Relaxed structures from a DFT study of Ca-Si divacancy in CaSi2 (R-3m)

They can include metastable forms and reference structures, such as a clean host or a free molecule. Learned potentials proposed many of the starting structures, and made any amorphous part.

A periodic cell (Ca31Si63), relaxed in r2SCAN:
94
Lattice="0 -8.9353 10.1064 -7.7382 -4.4676 -10.1064 7.7382 -4.4676 -10.1064" pbc="T T T"
Ca 0.008 -8.948 -17.824
Si 0.017 -11.223 -15.621
Si -1.944 -7.826 -15.607
Si 1.925 -7.848 -15.613
Si -0.007 -8.975 -14.665
Ca 0.026 -11.305 -12.531
Ca 1.925 -7.851 -12.532
Ca -1.964 -7.821 -12.502
Si 0.009 -13.514 -10.497
Si -1.917 -10.099 -10.518
Si 1.928 -10.098 -10.537
Si -3.91 -6.695 -10.478
Si -0.003 -6.719 -10.508
Si 3.858 -6.719 -10.512
Si -5.819 -5.355 -9.971
Si 0.111 -15.758 -9.808
Si -1.903 -12.322 -9.709
Si 1.917 -12.333 -9.724
Si 0.006 -8.965 -9.708
Si 3.855 -8.967 -9.718
Si -3.837 -8.946 -9.746
Si -1.943 -5.584 -9.72
Si 1.928 -5.598 -9.688
Si 5.799 -5.596 -9.716
Ca -5.797 -7.727 -7.853
Ca -3.848 -11.181 -7.759
Ca -1.91 -14.56 -7.716
Ca 1.918 -14.564 -7.705
Ca 0.001 -11.208 -7.672
Ca 3.833 -11.201 -7.665
Ca 5.79 -7.851 -7.681
Ca -1.927 -7.821 -7.699
Ca 1.938 -7.838 -7.667
Ca -3.896 -4.471 -7.725
Ca -0.009 -4.463 -7.667
Ca 3.867 -4.472 -7.654
Si -5.828 -10.077 -5.735
Si 5.753 -10.086 -5.556
Si -3.9 -13.375 -5.482
Si -0.024 -13.422 -5.501
Si 3.859 -13.431 -5.505
Si 1.91 -10.083 -5.506
Si -1.885 -10.038 -5.548
Si -3.837 -6.682 -5.548
Si 0.023 -6.693 -5.524
Si 3.878 -6.702 -5.515
Si -1.965 -3.368 -5.502
Si 1.94 -3.328 -5.499
Si -3.884 -11.057 -4.736
Si -5.718 -7.92 -4.748
Si 1.916 -14.541 -4.563
Si -0.018 -11.182 -4.551
Si 3.865 -11.174 -4.585
Si 5.805 -7.887 -4.604
Si -1.915 -7.815 -4.601
Si 1.944 -7.838 -4.576
Si 0 -4.457 -4.572
Si 3.858 -4.473 -4.56
Si -1.972 -14.51 -4.537
Si -3.876 -4.494 -4.55
Si -5.71 -10.05 -3.351
Ca 5.911 -10.095 -2.476
Ca -0.047 -13.402 -2.392
Ca 3.891 -13.404 -2.412
Ca -2.044 -10.063 -2.43
Ca 1.932 -10.07 -2.423
Ca -3.909 -6.846 -2.435
Ca 0.001 -6.708 -2.437
Ca 3.883 -6.721 -2.437
Ca -1.923 -3.357 -2.4
Ca 1.932 -3.298 -2.408
Ca -4.006 -13.275 -2.303
Si 1.926 -12.303 -0.404
Si -3.916 -9.046 -0.375
Si -0.028 -8.95 -0.405
Si 3.881 -8.956 -0.409
Si -1.96 -5.635 -0.416
Si 1.935 -5.59 -0.411
Si 0.024 -2.253 -0.363
Si 5.809 -12.251 -0.342
Si -1.964 -12.244 -0.333
Si -4.019 -11.294 0.282
Si 0.017 -11.186 0.4
Si 3.83 -11.188 0.412
Si -1.992 -7.858 0.393
Si 1.92 -7.831 0.394
Si -0.037 -4.508 0.385
Ca -1.993 -10.116 2.393
Ca 1.905 -10.039 2.465
Ca -0.079 -6.755 2.486
Si -0.059 -8.954 4.583
Si -1.921 -10.062 5.545
Si 1.875 -10.001 5.542
Ca 0.091 -8.857 7.795
